Relaxed structures from a DFT study of an adlayer of AlF on Rh(111)

They can include metastable forms and reference structures, such as a clean host or a free molecule. Learned potentials proposed many of the starting structures, and made any amorphous part.

A slab (Al12F12Rh64), relaxed in rev-vdW-DF2 with the first 32 atoms held:
88
Lattice="10.7803 0 0 -5.3901 9.336 0 0 0 22.5" pbc="T T F"
Rh 0 1.556 6
Rh 2.695 1.556 6
Rh 5.39 1.556 6
Rh 8.085 1.556 6
Rh -1.347 3.89 6
Rh 1.347 3.89 6
Rh 4.043 3.89 6
Rh 6.738 3.89 6
Rh -2.695 6.224 6
Rh 0 6.224 6
Rh 2.695 6.224 6
Rh 5.39 6.224 6
Rh -4.043 8.558 6
Rh -1.348 8.558 6
Rh 1.348 8.558 6
Rh 4.043 8.558 6
Rh 1.347 0.778 8.2
Rh 4.043 0.778 8.2
Rh 6.738 0.778 8.2
Rh 9.433 0.778 8.2
Rh 0 3.112 8.2
Rh 2.695 3.112 8.2
Rh 5.39 3.112 8.2
Rh 8.085 3.112 8.2
Rh -1.347 5.446 8.2
Rh 1.347 5.446 8.2
Rh 4.043 5.446 8.2
Rh 6.738 5.446 8.2
Rh -2.695 7.78 8.2
Rh 0 7.78 8.2
Rh 2.695 7.78 8.2
Rh 5.39 7.78 8.2
Rh 4.03 2.326 10.334
Rh 2.68 4.665 10.335
Rh 1.342 7.003 10.318
Rh -0.008 9.33 10.334
Rh 8.101 0.013 10.372
Rh 1.336 2.335 10.37
Rh 6.741 2.339 10.403
Rh 9.423 2.331 10.397
Rh -0.01 4.669 10.4
Rh 5.393 4.67 10.399
Rh 8.083 4.667 10.424
Rh -1.355 6.997 10.389
Rh 4.061 7.014 10.378
Rh 6.729 7.01 10.423
Rh -5.383 9.334 10.403
Rh -2.703 9.331 10.39
Rh 5.352 1.544 12.522
Rh 4.006 3.873 12.511
Rh 2.685 6.24 12.485
Rh 1.358 8.568 12.482
Rh -0.014 1.567 12.6
Rh 2.683 1.579 12.597
Rh -2.722 6.216 12.639
Rh -1.312 8.57 12.625
Rh 4.038 8.58 12.643
Rh -1.366 3.873 12.68
Rh 1.369 3.89 12.664
Rh 0.031 6.245 12.651
Rh 6.69 3.869 12.831
Rh 5.326 6.204 12.818
Rh -4.046 8.577 12.787
Rh 8.068 1.521 12.862
Al 2.9 0.085 14.541
Al 6.399 0.548 14.476
Al 5.039 2.923 14.49
Al 3.606 5.247 14.465
Al -1.382 6.973 14.527
Al 1.636 7.194 14.467
Al 1.435 2.375 14.65
Al -0.022 4.695 14.55
Al 5.371 7.792 14.631
Al 9.586 0.89 14.731
Al 8.169 3.222 14.684
Al 6.862 5.568 14.653
F 0.267 1.442 15.706
F 2.727 1.475 15.735
F 4.315 4.086 15.748
F 2.648 6.226 15.712
F 1.29 8.545 15.719
F 5.705 1.733 15.752
F 0.998 3.817 15.812
F -1.924 8.21 15.829
F 4.345 8.704 15.824
F 6.227 6.767 15.922
F 8.655 2.014 15.959
F 7.523 4.429 15.951

A slab (Al12F12Rh64), relaxed in rev-vdW-DF2 with the first 32 atoms held:
88
Lattice="10.7803 0 0 -5.3901 9.336 0 0 0 22.5" pbc="T T F"
Rh 0 1.556 6
Rh 2.695 1.556 6
Rh 5.39 1.556 6
Rh 8.085 1.556 6
Rh -1.347 3.89 6
Rh 1.347 3.89 6
Rh 4.043 3.89 6
Rh 6.738 3.89 6
Rh -2.695 6.224 6
Rh 0 6.224 6
Rh 2.695 6.224 6
Rh 5.39 6.224 6
Rh -4.043 8.558 6
Rh -1.348 8.558 6
Rh 1.348 8.558 6
Rh 4.043 8.558 6
Rh 1.347 0.778 8.2
Rh 4.043 0.778 8.2
Rh 6.738 0.778 8.2
Rh 9.433 0.778 8.2
Rh 0 3.112 8.2
Rh 2.695 3.112 8.2
Rh 5.39 3.112 8.2
Rh 8.085 3.112 8.2
Rh -1.347 5.446 8.2
Rh 1.347 5.446 8.2
Rh 4.043 5.446 8.2
Rh 6.738 5.446 8.2
Rh -2.695 7.78 8.2
Rh 0 7.78 8.2
Rh 2.695 7.78 8.2
Rh 5.39 7.78 8.2
Rh 8.069 0.004 10.348
Rh 5.382 4.65 10.336
Rh 4.036 6.992 10.327
Rh 0.023 0.008 10.358
Rh 2.695 0.008 10.427
Rh 1.361 2.349 10.4
Rh 4.027 2.337 10.376
Rh 6.738 2.33 10.364
Rh 9.434 2.326 10.388
Rh -2.687 4.661 10.403
Rh 0.003 4.673 10.43
Rh 2.682 4.673 10.398
Rh -4.031 7.021 10.362
Rh -1.339 7.01 10.4
Rh 1.357 7.001 10.384
Rh -0.012 9.333 10.376
Rh 5.419 6.199 12.467
Rh 4.045 8.578 12.45
Rh 0.003 1.552 12.576
Rh 5.406 1.562 12.565
Rh 4.054 3.922 12.573
Rh 6.702 3.879 12.625
Rh -2.718 6.223 12.616
Rh 1.341 8.596 12.593
Rh 8.075 1.523 12.718
Rh -1.389 3.858 12.682
Rh 0.007 6.249 12.682
Rh 2.752 6.285 12.728
Rh -4.104 8.537 12.724
Rh -1.344 8.586 12.709
Rh 2.676 1.579 12.769
Rh 1.327 3.89 12.816
Al 4.521 7.231 14.406
Al 9.495 0.561 14.459
Al 4.224 2.442 14.487
Al 6.654 5.498 14.495
Al 7.912 3.096 14.591
Al -0.261 4.697 14.616
Al 2.793 4.758 14.573
Al -1.523 6.969 14.567
Al 1.386 7.169 14.58
Al -2.84 9.3 14.609
Al 6.326 0.637 14.666
Al 0.928 2.237 14.746
F 4.896 1.311 15.748
F 5.52 6.323 15.694
F 3.999 8.456 15.663
F -0.575 1.52 15.773
F 7.37 1.776 15.787
F 3.573 3.631 15.791
F 7.324 4.383 15.811
F 2.086 5.951 15.849
F 1.127 8.507 15.814
F 1.903 1.128 15.887
F 0.564 3.672 15.931
F -2.259 8.089 15.873

A slab (Al14F14Rh64), relaxed in rev-vdW-DF2 with the first 32 atoms held:
92
Lattice="10.7803 0 0 -5.3901 9.336 0 0 0 22.5" pbc="T T F"
Rh 0 1.556 6
Rh 2.695 1.556 6
Rh 5.39 1.556 6
Rh 8.085 1.556 6
Rh -1.347 3.89 6
Rh 1.347 3.89 6
Rh 4.043 3.89 6
Rh 6.738 3.89 6
Rh -2.695 6.224 6
Rh 0 6.224 6
Rh 2.695 6.224 6
Rh 5.39 6.224 6
Rh -4.043 8.558 6
Rh -1.348 8.558 6
Rh 1.348 8.558 6
Rh 4.043 8.558 6
Rh 1.347 0.778 8.2
Rh 4.043 0.778 8.2
Rh 6.738 0.778 8.2
Rh 9.433 0.778 8.2
Rh 0 3.112 8.2
Rh 2.695 3.112 8.2
Rh 5.39 3.112 8.2
Rh 8.085 3.112 8.2
Rh -1.347 5.446 8.2
Rh 1.347 5.446 8.2
Rh 4.043 5.446 8.2
Rh 6.738 5.446 8.2
Rh -2.695 7.78 8.2
Rh 0 7.78 8.2
Rh 2.695 7.78 8.2
Rh 5.39 7.78 8.2
Rh 0.008 0.012 10.376
Rh 2.692 0.008 10.393
Rh 5.375 0.011 10.375
Rh 8.083 0.016 10.366
Rh 1.346 2.336 10.393
Rh 4.038 2.337 10.393
Rh 6.733 2.33 10.38
Rh 9.432 2.329 10.38
Rh -2.698 4.673 10.39
Rh -0.007 4.664 10.388
Rh 2.691 4.654 10.379
Rh 5.391 4.662 10.388
Rh -1.339 7.015 10.358
Rh 1.347 7.004 10.351
Rh 4.037 7.004 10.352
Rh 6.724 7.016 10.359
Rh 0 6.236 12.585
Rh 2.689 6.236 12.569
Rh 5.378 6.236 12.577
Rh -2.701 6.253 12.559
Rh 1.351 8.552 12.558
Rh 4.027 8.55 12.557
Rh -0.018 1.541 12.696
Rh 5.397 1.54 12.697
Rh 8.08 1.541 12.652
Rh 2.69 1.56 12.658
Rh -1.357 3.886 12.672
Rh 1.344 3.919 12.705
Rh 4.036 3.918 12.709
Rh 6.735 3.884 12.671
Rh -4.064 8.548 12.708
Rh -1.333 8.547 12.709
Al 2.688 7.787 14.406
Al 6.769 2.245 14.614
Al 9.39 2.245 14.614
Al 1.335 2.348 14.572
Al 4.044 2.348 14.573
Al -2.702 4.789 14.572
Al -0.008 4.785 14.598
Al 5.388 4.786 14.599
Al 2.69 4.956 14.611
Al -1.276 6.961 14.615
Al 6.65 6.962 14.611
Al 0.231 9.17 14.591
Al 5.149 9.172 14.589
Al -2.701 9.332 14.581
F 1.407 0.83 15.72
F 3.967 0.831 15.721
F 2.688 3.044 15.725
F -0.005 3.08 15.75
F 6.578 0.827 15.772
F 9.579 0.827 15.771
F 8.079 2.947 15.815
F 5.381 3.077 15.751
F 1.331 5.264 15.79
F 4.046 5.264 15.791
F -2.703 7.853 15.764
F -0.162 7.861 15.793
F 5.536 7.861 15.791
F 2.686 7.761 16.076

A slab (Al14F14Rh64), relaxed in rev-vdW-DF2 with the first 32 atoms held:
92
Lattice="10.7803 0 0 -5.3901 9.336 0 0 0 22.5" pbc="T T F"
Rh 0 1.556 6
Rh 2.695 1.556 6
Rh 5.39 1.556 6
Rh 8.085 1.556 6
Rh -1.347 3.89 6
Rh 1.347 3.89 6
Rh 4.043 3.89 6
Rh 6.738 3.89 6
Rh -2.695 6.224 6
Rh 0 6.224 6
Rh 2.695 6.224 6
Rh 5.39 6.224 6
Rh -4.043 8.558 6
Rh -1.348 8.558 6
Rh 1.348 8.558 6
Rh 4.043 8.558 6
Rh 1.347 0.778 8.2
Rh 4.043 0.778 8.2
Rh 6.738 0.778 8.2
Rh 9.433 0.778 8.2
Rh 0 3.112 8.2
Rh 2.695 3.112 8.2
Rh 5.39 3.112 8.2
Rh 8.085 3.112 8.2
Rh -1.347 5.446 8.2
Rh 1.347 5.446 8.2
Rh 4.043 5.446 8.2
Rh 6.738 5.446 8.2
Rh -2.695 7.78 8.2
Rh 0 7.78 8.2
Rh 2.695 7.78 8.2
Rh 5.39 7.78 8.2
Rh -0.002 0.014 10.361
Rh 2.694 0.005 10.382
Rh 5.384 0.014 10.361
Rh 8.083 0.014 10.368
Rh 1.346 2.338 10.394
Rh 4.04 2.337 10.393
Rh 6.732 2.34 10.398
Rh 9.431 2.328 10.377
Rh 8.078 4.648 10.369
Rh -0.004 4.667 10.388
Rh 2.692 4.655 10.378
Rh 5.387 4.663 10.4
Rh -1.358 7.001 10.37
Rh 1.351 7.003 10.355
Rh 4.051 6.994 10.371
Rh 6.72 7.009 10.358
Rh -2.706 6.231 12.545
Rh 8.084 1.543 12.646
Rh -0.008 6.249 12.6
Rh 2.687 6.237 12.565
Rh -4.064 8.561 12.63
Rh 1.352 8.554 12.57
Rh 4.031 8.556 12.563
Rh -0.011 1.535 12.699
Rh 5.396 1.534 12.697
Rh 2.693 1.556 12.659
Rh -1.342 3.88 12.65
Rh 1.342 3.919 12.709
Rh 4.028 3.916 12.701
Rh 6.737 3.896 12.741
Rh 5.387 6.246 12.658
Rh -1.324 8.548 12.651
Al 2.698 7.783 14.407
Al 6.769 2.243 14.6
Al 9.404 2.235 14.605
Al 1.338 2.338 14.578
Al 4.037 2.332 14.57
Al -2.61 4.748 14.569
Al -0.003 4.818 14.595
Al 5.33 4.779 14.607
Al 2.668 4.953 14.601
Al -1.354 7.002 14.633
Al -4.012 7.052 14.586
Al 0.234 9.163 14.606
Al 5.159 9.163 14.598
Al -2.687 9.289 14.552
F 1.407 0.813 15.715
F 3.969 0.825 15.724
F 2.686 3.038 15.727
F 0 3.061 15.747
F 5.373 3.098 15.738
F 6.585 0.848 15.779
F 9.573 0.824 15.774
F 8.081 3.026 15.797
F 1.321 5.273 15.797
F 4.021 5.282 15.786
F 6.675 5.406 15.806
F 5.599 7.846 15.789
F -0.193 7.875 15.816
F 2.695 7.769 16.079

A slab (Al14F14Rh64), relaxed in rev-vdW-DF2 with the first 32 atoms held:
92
Lattice="10.7803 0 0 -5.3901 9.336 0 0 0 22.5" pbc="T T F"
Rh 0 1.556 6
Rh 2.695 1.556 6
Rh 5.39 1.556 6
Rh 8.085 1.556 6
Rh -1.347 3.89 6
Rh 1.347 3.89 6
Rh 4.043 3.89 6
Rh 6.738 3.89 6
Rh -2.695 6.224 6
Rh 0 6.224 6
Rh 2.695 6.224 6
Rh 5.39 6.224 6
Rh -4.043 8.558 6
Rh -1.348 8.558 6
Rh 1.348 8.558 6
Rh 4.043 8.558 6
Rh 1.347 0.778 8.2
Rh 4.043 0.778 8.2
Rh 6.738 0.778 8.2
Rh 9.433 0.778 8.2
Rh 0 3.112 8.2
Rh 2.695 3.112 8.2
Rh 5.39 3.112 8.2
Rh 8.085 3.112 8.2
Rh -1.347 5.446 8.2
Rh 1.347 5.446 8.2
Rh 4.043 5.446 8.2
Rh 6.738 5.446 8.2
Rh -2.695 7.78 8.2
Rh 0 7.78 8.2
Rh 2.695 7.78 8.2
Rh 5.39 7.78 8.2
Rh -1.341 7.012 10.35
Rh 0.002 0.002 10.385
Rh 2.69 0.004 10.393
Rh 5.383 0.005 10.385
Rh 8.085 0.004 10.373
Rh 1.346 2.335 10.387
Rh 4.038 2.341 10.391
Rh 6.732 2.331 10.368
Rh 9.43 2.328 10.369
Rh -0.007 4.664 10.378
Rh 2.695 4.663 10.389
Rh 5.386 4.667 10.396
Rh 8.08 4.673 10.382
Rh 1.357 7.008 10.358
Rh 4.036 7.005 10.366
Rh 6.718 7.017 10.367
Rh 5.395 1.528 12.64
Rh 8.074 1.526 12.629
Rh -2.694 6.245 12.55
Rh 0.013 6.242 12.572
Rh 2.66 6.245 12.624
Rh 5.363 6.241 12.639
Rh 1.343 8.557 12.566
Rh 4.005 8.566 12.612
Rh 2.701 1.549 12.669
Rh -0.023 1.554 12.661
Rh -1.364 3.887 12.651
Rh 1.33 3.909 12.673
Rh 4.042 3.896 12.72
Rh 6.748 3.87 12.659
Rh -4.043 8.552 12.712
Rh -1.315 8.555 12.663
Al 1.331 2.339 14.535
Al 6.747 2.088 14.577
Al 4.094 2.266 14.574
Al 9.362 2.263 14.583
Al 5.468 4.706 14.576
Al -2.67 4.783 14.58
Al -0.03 4.781 14.575
Al 2.625 4.766 14.576
Al 6.744 6.942 14.582
Al -1.187 7.025 14.555
Al 3.79 7.141 14.559
Al -2.596 9.317 14.589
Al 5.279 9.323 14.554
Al 1.241 8.537 14.899
F 1.323 0.804 15.708
F 9.562 0.836 15.739
F -0.013 3.072 15.727
F 2.665 3.113 15.718
F 6.656 0.736 15.83
F 3.877 0.881 15.77
F 8.036 2.9 15.78
F 5.359 3.087 15.773
F 1.311 5.259 15.771
F 3.948 5.496 15.759
F 2.611 7.788 15.814
F 5.273 7.821 15.753
F -2.772 7.869 15.804
F -0.071 7.768 15.857

A slab (Al14F14Rh64), relaxed in rev-vdW-DF2 with the first 32 atoms held:
92
Lattice="10.7803 0 0 -5.3901 9.336 0 0 0 22.5" pbc="T T F"
Rh 0 1.556 6
Rh 2.695 1.556 6
Rh 5.39 1.556 6
Rh 8.085 1.556 6
Rh -1.347 3.89 6
Rh 1.347 3.89 6
Rh 4.043 3.89 6
Rh 6.738 3.89 6
Rh -2.695 6.224 6
Rh 0 6.224 6
Rh 2.695 6.224 6
Rh 5.39 6.224 6
Rh -4.043 8.558 6
Rh -1.348 8.558 6
Rh 1.348 8.558 6
Rh 4.043 8.558 6
Rh 1.347 0.778 8.2
Rh 4.043 0.778 8.2
Rh 6.738 0.778 8.2
Rh 9.433 0.778 8.2
Rh 0 3.112 8.2
Rh 2.695 3.112 8.2
Rh 5.39 3.112 8.2
Rh 8.085 3.112 8.2
Rh -1.347 5.446 8.2
Rh 1.347 5.446 8.2
Rh 4.043 5.446 8.2
Rh 6.738 5.446 8.2
Rh -2.695 7.78 8.2
Rh 0 7.78 8.2
Rh 2.695 7.78 8.2
Rh 5.39 7.78 8.2
Rh 2.693 0.001 10.382
Rh 5.398 0.011 10.364
Rh 8.086 0.003 10.373
Rh 10.771 0.006 10.367
Rh 1.348 2.338 10.388
Rh 4.038 2.341 10.389
Rh 6.733 2.344 10.383
Rh 9.43 2.329 10.365
Rh 8.076 4.649 10.365
Rh -0.004 4.67 10.38
Rh 2.696 4.666 10.389
Rh 5.383 4.667 10.406
Rh -1.359 6.999 10.363
Rh 1.359 7.006 10.363
Rh 4.045 6.997 10.384
Rh 6.713 7.008 10.367
Rh -2.697 6.229 12.539
Rh 5.391 1.524 12.627
Rh 8.079 1.53 12.615
Rh -1.346 3.887 12.628
Rh 2.66 6.249 12.625
Rh 0.001 6.263 12.601
Rh -1.313 8.549 12.602
Rh -4.049 8.569 12.626
Rh 1.344 8.562 12.577
Rh 4.011 8.576 12.61
Rh 2.702 1.537 12.676
Rh -0.015 1.552 12.663
Rh 1.33 3.911 12.675
Rh 4.033 3.89 12.707
Rh 6.747 3.879 12.731
Rh 5.379 6.243 12.727
Al 1.339 2.333 14.545
Al 3.82 7.148 14.549
Al 6.748 2.082 14.552
Al 4.087 2.23 14.569
Al 9.375 2.265 14.568
Al 5.392 4.677 14.599
Al -2.594 4.75 14.556
Al -0.013 4.814 14.577
Al 2.623 4.767 14.569
Al -3.927 7.055 14.554
Al -1.261 7.057 14.618
Al -2.579 9.256 14.577
Al 5.296 9.328 14.567
Al 1.264 8.519 14.913
F 1.303 0.805 15.72
F 9.548 0.852 15.735
F -0.005 3.074 15.72
F 2.667 3.103 15.716
F 6.694 0.749 15.82
F 3.869 0.862 15.78
F 8.05 3.001 15.756
F 5.354 3.08 15.765
F 1.328 5.265 15.779
F 3.989 5.442 15.763
F 6.655 5.412 15.82
F 2.64 7.77 15.818
F 5.265 7.817 15.753
F -0.034 7.767 15.884

A slab (Al15F15Rh64), relaxed in rev-vdW-DF2 with the first 32 atoms held:
94
Lattice="10.7803 0 0 -5.3901 9.336 0 0 0 22.5" pbc="T T F"
Rh 0 1.556 6
Rh 2.695 1.556 6
Rh 5.39 1.556 6
Rh 8.085 1.556 6
Rh -1.347 3.89 6
Rh 1.347 3.89 6
Rh 4.043 3.89 6
Rh 6.738 3.89 6
Rh -2.695 6.224 6
Rh 0 6.224 6
Rh 2.695 6.224 6
Rh 5.39 6.224 6
Rh -4.043 8.558 6
Rh -1.348 8.558 6
Rh 1.348 8.558 6
Rh 4.043 8.558 6
Rh 1.347 0.778 8.2
Rh 4.043 0.778 8.2
Rh 6.738 0.778 8.2
Rh 9.433 0.778 8.2
Rh 0 3.112 8.2
Rh 2.695 3.112 8.2
Rh 5.39 3.112 8.2
Rh 8.085 3.112 8.2
Rh -1.347 5.446 8.2
Rh 1.347 5.446 8.2
Rh 4.043 5.446 8.2
Rh 6.738 5.446 8.2
Rh -2.695 7.78 8.2
Rh 0 7.78 8.2
Rh 2.695 7.78 8.2
Rh 5.39 7.78 8.2
Rh -0.001 0.006 10.373
Rh 2.694 0.004 10.382
Rh 5.385 0.004 10.381
Rh 8.084 0.005 10.375
Rh 1.347 2.335 10.392
Rh 4.041 2.334 10.383
Rh 6.733 2.335 10.391
Rh 9.431 2.318 10.368
Rh 0 4.665 10.38
Rh 2.689 4.663 10.38
Rh 5.391 4.663 10.382
Rh 8.08 4.665 10.379
Rh -1.35 7.007 10.374
Rh 1.357 7.006 10.357
Rh 4.042 6.998 10.372
Rh 6.724 7.008 10.358
Rh -1.347 3.873 12.602
Rh -2.71 6.233 12.61
Rh 0.019 6.233 12.612
Rh 2.718 6.237 12.611
Rh 5.37 6.236 12.608
Rh 4.043 8.526 12.591
Rh -0.001 1.542 12.695
Rh 8.09 1.541 12.699
Rh 2.694 1.554 12.666
Rh 5.395 1.554 12.667
Rh 1.347 3.903 12.714
Rh 4.044 3.904 12.672
Rh 6.742 3.902 12.715
Rh -4.05 8.544 12.662
Rh -1.345 8.541 12.673
Rh 1.358 8.544 12.663
Al 4.044 2.349 14.534
Al -2.621 4.729 14.548
Al -0.071 4.729 14.547
Al 2.758 9.208 14.535
Al 5.33 9.209 14.535
Al -2.705 9.312 14.537
Al 0.013 9.313 14.538
Al 1.343 2.339 14.57
Al 6.745 2.338 14.572
Al 9.434 2.326 14.568
Al 2.756 4.779 14.559
Al 5.332 4.778 14.56
Al -1.346 6.927 14.56
Al 1.464 6.998 14.555
Al 6.622 6.998 14.553
F 9.433 0.72 15.781
F 1.398 0.791 15.754
F 4.041 0.775 15.758
F 6.684 0.791 15.756
F 0.008 3.021 15.817
F 8.076 3.02 15.818
F 2.694 3.051 15.768
F 5.39 3.051 15.768
F 4.042 5.254 15.78
F 1.417 5.474 15.803
F 6.666 5.476 15.803
F -2.669 7.819 15.764
F -0.028 7.821 15.766
F 2.545 7.869 15.769
F 5.539 7.868 15.767

A slab (Al15F15Rh64), relaxed in rev-vdW-DF2 with the first 32 atoms held:
94
Lattice="10.7803 0 0 -5.3901 9.336 0 0 0 22.5" pbc="T T F"
Rh 0 1.556 6
Rh 2.695 1.556 6
Rh 5.39 1.556 6
Rh 8.085 1.556 6
Rh -1.347 3.89 6
Rh 1.347 3.89 6
Rh 4.043 3.89 6
Rh 6.738 3.89 6
Rh -2.695 6.224 6
Rh 0 6.224 6
Rh 2.695 6.224 6
Rh 5.39 6.224 6
Rh -4.043 8.558 6
Rh -1.348 8.558 6
Rh 1.348 8.558 6
Rh 4.043 8.558 6
Rh 1.347 0.778 8.2
Rh 4.043 0.778 8.2
Rh 6.738 0.778 8.2
Rh 9.433 0.778 8.2
Rh 0 3.112 8.2
Rh 2.695 3.112 8.2
Rh 5.39 3.112 8.2
Rh 8.085 3.112 8.2
Rh -1.347 5.446 8.2
Rh 1.347 5.446 8.2
Rh 4.043 5.446 8.2
Rh 6.738 5.446 8.2
Rh -2.695 7.78 8.2
Rh 0 7.78 8.2
Rh 2.695 7.78 8.2
Rh 5.39 7.78 8.2
Rh -0.003 0.004 10.372
Rh 2.678 0.015 10.356
Rh 5.388 0.007 10.363
Rh 8.097 0.011 10.355
Rh 1.346 2.336 10.387
Rh 4.041 2.338 10.391
Rh 6.734 2.339 10.38
Rh 9.43 2.336 10.386
Rh 0 4.649 10.366
Rh -2.696 4.67 10.381
Rh 2.695 4.668 10.393
Rh 5.384 4.667 10.38
Rh -1.348 6.999 10.361
Rh 1.349 7 10.373
Rh 4.038 6.996 10.379
Rh 6.735 6.998 10.378
Rh -0.01 6.215 12.598
Rh 5.412 6.242 12.613
Rh -2.702 6.254 12.628
Rh -4.042 8.529 12.594
Rh -1.359 8.551 12.59
Rh 1.356 8.563 12.575
Rh 0 1.538 12.68
Rh 2.7 1.533 12.685
Rh 5.396 1.545 12.667
Rh 8.085 1.554 12.659
Rh -1.358 3.901 12.695
Rh 1.347 3.886 12.683
Rh 4.054 3.895 12.699
Rh 6.743 3.908 12.673
Rh 2.691 6.236 12.707
Rh 4.048 8.55 12.659
Al 1.351 2.296 14.543
Al 6.74 2.347 14.542
Al 9.426 2.328 14.547
Al 5.46 4.782 14.547
Al 1.248 7.067 14.54
Al -2.745 9.179 14.533
Al 5.451 9.204 14.534
Al -0.014 9.255 14.52
Al 2.691 9.319 14.531
Al 4.055 2.308 14.556
Al -0.013 4.69 14.553
Al 2.697 4.687 14.563
Al -2.755 4.822 14.562
Al -1.348 7.05 14.563
Al 4.138 7.009 14.558
F 9.401 0.799 15.743
F 1.345 0.739 15.78
F 4.07 0.818 15.758
F 6.775 0.808 15.764
F 0.002 3.068 15.784
F 2.694 3.084 15.787
F 5.387 3.058 15.761
F 8.094 3.052 15.755
F 6.73 5.266 15.789
F -1.366 5.38 15.813
F 1.357 5.359 15.809
F 4.049 5.449 15.801
F 2.672 7.802 15.762
F -2.507 7.856 15.783
F 5.234 7.862 15.771

A slab (Al15F15Rh64), relaxed in rev-vdW-DF2 with the first 32 atoms held:
94
Lattice="10.7803 0 0 -5.3901 9.336 0 0 0 22.5" pbc="T T F"
Rh 0 1.556 6
Rh 2.695 1.556 6
Rh 5.39 1.556 6
Rh 8.085 1.556 6
Rh -1.347 3.89 6
Rh 1.347 3.89 6
Rh 4.043 3.89 6
Rh 6.738 3.89 6
Rh -2.695 6.224 6
Rh 0 6.224 6
Rh 2.695 6.224 6
Rh 5.39 6.224 6
Rh -4.043 8.558 6
Rh -1.348 8.558 6
Rh 1.348 8.558 6
Rh 4.043 8.558 6
Rh 1.347 0.778 8.2
Rh 4.043 0.778 8.2
Rh 6.738 0.778 8.2
Rh 9.433 0.778 8.2
Rh 0 3.112 8.2
Rh 2.695 3.112 8.2
Rh 5.39 3.112 8.2
Rh 8.085 3.112 8.2
Rh -1.347 5.446 8.2
Rh 1.347 5.446 8.2
Rh 4.043 5.446 8.2
Rh 6.738 5.446 8.2
Rh -2.695 7.78 8.2
Rh 0 7.78 8.2
Rh 2.695 7.78 8.2
Rh 5.39 7.78 8.2
Rh -0.001 0.003 10.387
Rh 2.693 0.001 10.376
Rh 5.382 0.006 10.352
Rh 8.09 0.007 10.367
Rh 1.348 2.333 10.392
Rh 4.037 2.337 10.365
Rh 6.734 2.334 10.377
Rh 9.431 2.334 10.392
Rh -0.007 4.66 10.377
Rh 2.69 4.66 10.366
Rh 5.39 4.668 10.377
Rh 8.082 4.668 10.389
Rh -4.044 7.004 10.382
Rh -1.361 7.01 10.37
Rh 1.342 7.001 10.357
Rh 4.05 7.006 10.362
Rh 2.714 1.549 12.62
Rh 5.372 1.543 12.598
Rh -0.019 6.217 12.604
Rh 2.709 6.213 12.578
Rh -1.325 8.568 12.638
Rh 1.337 8.567 12.59
Rh 0.009 1.546 12.715
Rh 8.071 1.538 12.7
Rh -1.35 3.882 12.702
Rh 1.354 3.896 12.724
Rh 4.038 3.876 12.669
Rh 6.724 3.878 12.689
Rh -2.691 6.234 12.705
Rh 5.39 6.222 12.666
Rh 4.037 8.545 12.68
Rh -4.022 8.558 12.682
Al 6.571 0.74 14.544
Al 5.304 2.99 14.548
Al 4.024 5.44 14.543
Al 2.615 7.75 14.531
Al 1.483 0.772 14.561
Al 9.414 0.751 14.575
Al 2.747 3.033 14.577
Al 0.016 3.117 14.585
Al 8.05 3.087 14.563
Al 6.726 5.446 14.56
Al -1.337 5.465 14.572
Al 1.353 5.568 14.552
Al 0.044 7.799 14.572
Al 5.401 7.784 14.557
Al -2.591 7.907 14.577
F 1.354 2.325 15.818
F 6.7 2.312 15.793
F 9.405 2.312 15.806
F 4.036 2.501 15.784
F -0.08 4.608 15.829
F 8.044 4.638 15.799
F 2.706 4.689 15.774
F 5.391 4.699 15.755
F -1.418 6.978 15.826
F 4.09 6.976 15.775
F 6.69 6.959 15.767
F -2.854 9.249 15.804
F 0.155 9.208 15.793
F 2.741 9.324 15.773
F 5.34 9.304 15.776

A slab (Al16F16Rh64), relaxed in rev-vdW-DF2 with the first 32 atoms held:
96
Lattice="10.7803 0 0 -5.3901 9.336 0 0 0 22.5" pbc="T T F"
Rh 0 1.556 6
Rh 2.695 1.556 6
Rh 5.39 1.556 6
Rh 8.085 1.556 6
Rh -1.347 3.89 6
Rh 1.347 3.89 6
Rh 4.043 3.89 6
Rh 6.738 3.89 6
Rh -2.695 6.224 6
Rh 0 6.224 6
Rh 2.695 6.224 6
Rh 5.39 6.224 6
Rh -4.043 8.558 6
Rh -1.348 8.558 6
Rh 1.348 8.558 6
Rh 4.043 8.558 6
Rh 1.347 0.778 8.2
Rh 4.043 0.778 8.2
Rh 6.738 0.778 8.2
Rh 9.433 0.778 8.2
Rh 0 3.112 8.2
Rh 2.695 3.112 8.2
Rh 5.39 3.112 8.2
Rh 8.085 3.112 8.2
Rh -1.347 5.446 8.2
Rh 1.347 5.446 8.2
Rh 4.043 5.446 8.2
Rh 6.738 5.446 8.2
Rh -2.695 7.78 8.2
Rh 0 7.78 8.2
Rh 2.695 7.78 8.2
Rh 5.39 7.78 8.2
Rh 0 0 10.372
Rh 2.695 0 10.372
Rh 5.39 0 10.372
Rh 8.085 0 10.372
Rh -1.348 2.334 10.372
Rh 1.348 2.334 10.371
Rh 4.043 2.334 10.372
Rh 6.738 2.334 10.372
Rh -2.695 4.668 10.372
Rh 0 4.668 10.372
Rh 2.695 4.668 10.372
Rh 5.39 4.668 10.372
Rh -4.043 7.002 10.372
Rh -1.347 7.002 10.372
Rh 1.348 7.002 10.372
Rh 4.043 7.002 10.372
Rh 0.008 1.551 12.658
Rh 2.703 1.551 12.658
Rh 5.398 1.551 12.658
Rh 8.093 1.551 12.658
Rh -1.34 3.885 12.658
Rh 1.356 3.885 12.658
Rh 4.051 3.885 12.658
Rh 6.746 3.885 12.658
Rh -2.687 6.219 12.658
Rh 0.008 6.219 12.658
Rh 2.703 6.219 12.658
Rh 5.398 6.219 12.658
Rh -4.035 8.553 12.658
Rh -1.339 8.553 12.658
Rh 1.355 8.553 12.658
Rh 4.051 8.553 12.658
Al -1.341 2.33 14.522
Al 1.354 2.33 14.522
Al 4.049 2.33 14.522
Al 6.744 2.33 14.522
Al -2.689 4.664 14.522
Al 0.007 4.664 14.522
Al 2.702 4.664 14.522
Al 5.396 4.664 14.522
Al -4.036 6.998 14.522
Al -1.341 6.998 14.522
Al 1.354 6.998 14.522
Al 4.049 6.998 14.522
Al -5.384 9.332 14.522
Al -2.689 9.332 14.522
Al 0.007 9.332 14.522
Al 2.702 9.332 14.522
F 1.353 0.775 15.795
F 4.048 0.774 15.795
F 6.743 0.774 15.795
F 9.438 0.774 15.795
F 0.005 3.109 15.795
F 2.7 3.108 15.795
F 5.396 3.109 15.795
F 8.09 3.108 15.795
F -1.342 5.442 15.795
F 1.352 5.443 15.795
F 4.048 5.442 15.795
F 6.743 5.442 15.795
F -2.69 7.776 15.795
F 0.005 7.776 15.795
F 2.7 7.776 15.795
F 5.395 7.777 15.795
